Relaxed structures from a DFT study of CH2 adsorbed on Hf/N-terminated HfN(100)

They can include metastable forms and reference structures, such as a clean host or a free molecule. Learned potentials proposed many of the starting structures, and made any amorphous part.

A slab (CH2Hf40N40), relaxed in rev-vdW-DF2 with the first 40 atoms held:
83
Lattice="10.1277 0 0 0 10.1277 0 0 0 22.5" pbc="T T F"
N 0.01 0 6
Hf 5.074 0 6
N 3.048 1.013 6
Hf 8.112 1.013 6
Hf 1.023 2.026 6
N 6.087 2.026 6
Hf 4.061 3.038 6
N 9.125 3.038 6
N 2.035 4.051 6
Hf 7.099 4.051 6
Hf 0.01 5.064 6
N 5.074 5.064 6
Hf 3.048 6.077 6
N 8.112 6.077 6
N 1.023 7.089 6
Hf 6.087 7.089 6
N 4.061 8.102 6
Hf 9.125 8.102 6
Hf 2.035 9.115 6
N 7.099 9.115 6
Hf 0.01 0 8.265
N 5.074 0 8.265
Hf 3.048 1.013 8.265
N 8.112 1.013 8.265
N 1.023 2.026 8.265
Hf 6.087 2.026 8.265
N 4.061 3.038 8.265
Hf 9.125 3.038 8.265
Hf 2.035 4.051 8.265
N 7.099 4.051 8.265
N 0.01 5.064 8.265
Hf 5.074 5.064 8.265
N 3.048 6.077 8.265
Hf 8.112 6.077 8.265
Hf 1.023 7.089 8.265
N 6.087 7.089 8.265
Hf 4.061 8.102 8.265
N 9.125 8.102 8.265
N 2.035 9.115 8.265
Hf 7.099 9.115 8.265
Hf 5.065 0.002 10.513
N 3.058 1.02 10.547
Hf 8.121 1.01 10.513
Hf 1.038 2.026 10.529
Hf 4.075 3.063 10.535
Hf 7.091 4.082 10.51
Hf 10.119 5.077 10.535
Hf 3.067 6.063 10.536
Hf 6.095 7.059 10.51
Hf 9.111 8.077 10.535
Hf 2.02 9.115 10.529
N 0 10.121 10.547
N 6.092 2.029 10.559
N 9.127 3.039 10.56
N 2.03 4.052 10.571
N 5.082 5.069 10.618
N 8.104 6.072 10.618
N 1.028 7.088 10.571
N 4.059 8.102 10.56
N 7.094 9.111 10.559
Hf 0.021 0.004 12.702
Hf 3.037 1.009 12.702
Hf 6.088 2.011 12.698
Hf 9.141 3.016 12.701
N 7.139 3.938 12.683
Hf 2.05 4.047 12.724
Hf 1.008 7.094 12.724
N 6.048 7.203 12.683
Hf 4.045 8.124 12.7
Hf 7.098 9.13 12.698
N 5.071 0.002 12.842
N 8.115 1.011 12.842
N 1.032 2.03 12.863
N 4.08 3.058 12.851
N 10.121 5.066 12.852
N 3.065 6.074 12.852
N 9.105 8.083 12.851
N 2.027 9.11 12.863
Hf 5.145 5.091 12.958
Hf 8.041 6.049 12.958
C 6.592 5.57 14.683
H 6.88 4.704 15.312
H 6.304 6.436 15.312

A slab (CH2Hf40N40), relaxed in rev-vdW-DF2 with the first 40 atoms held:
83
Lattice="10.1277 0 0 0 10.1277 0 0 0 22.5" pbc="T T F"
N 0.01 0 6
Hf 5.074 0 6
N 3.048 1.013 6
Hf 8.112 1.013 6
Hf 1.023 2.026 6
N 6.087 2.026 6
Hf 4.061 3.038 6
N 9.125 3.038 6
N 2.035 4.051 6
Hf 7.099 4.051 6
Hf 0.01 5.064 6
N 5.074 5.064 6
Hf 3.048 6.077 6
N 8.112 6.077 6
N 1.023 7.089 6
Hf 6.087 7.089 6
N 4.061 8.102 6
Hf 9.125 8.102 6
Hf 2.035 9.115 6
N 7.099 9.115 6
Hf 0.01 0 8.265
N 5.074 0 8.265
Hf 3.048 1.013 8.265
N 8.112 1.013 8.265
N 1.023 2.026 8.265
Hf 6.087 2.026 8.265
N 4.061 3.038 8.265
Hf 9.125 3.038 8.265
Hf 2.035 4.051 8.265
N 7.099 4.051 8.265
N 0.01 5.064 8.265
Hf 5.074 5.064 8.265
N 3.048 6.077 8.265
Hf 8.112 6.077 8.265
Hf 1.023 7.089 8.265
N 6.087 7.089 8.265
Hf 4.061 8.102 8.265
N 9.125 8.102 8.265
N 2.035 9.115 8.265
Hf 7.099 9.115 8.265
N 0.004 0.007 10.547
Hf 8.111 1.018 10.514
Hf 1.024 2.026 10.515
Hf 4.051 3.049 10.528
Hf 7.097 4.061 10.525
Hf 0.021 5.059 10.531
Hf 3.045 6.063 10.543
N 8.117 6.08 10.549
N 1.024 7.084 10.544
Hf 6.078 7.089 10.54
N 4.057 8.094 10.545
Hf 9.129 8.105 10.534
Hf 2.037 9.108 10.539
N 7.104 9.12 10.549
Hf 5.067 10.121 10.531
N 3.048 1.018 10.551
N 6.082 2.026 10.556
N 9.122 3.038 10.552
N 2.035 4.052 10.577
N 5.074 5.06 10.555
Hf 0.013 0.015 12.704
Hf 3.047 1.011 12.704
Hf 6.078 2.019 12.709
Hf 9.1 3.047 12.708
Hf 5.147 5.046 12.715
Hf 8.11 6.085 12.704
Hf 0.948 7.148 12.693
Hf 4.09 8.186 12.698
Hf 7.111 9.114 12.711
N 8.112 1.018 12.837
N 4.067 3.033 12.799
Hf 1.994 3.989 12.794
N 0.008 5.079 12.838
N 5.084 0.023 12.867
N 1.011 2.029 12.853
N 7.104 4.05 12.858
N 3.064 6.123 12.875
N 6.07 7.101 12.863
N 9.111 8.117 12.868
N 2.034 9.117 12.869
C 2.969 5.472 14.234
H 3.978 5.175 14.677
H 2.552 6.162 14.996
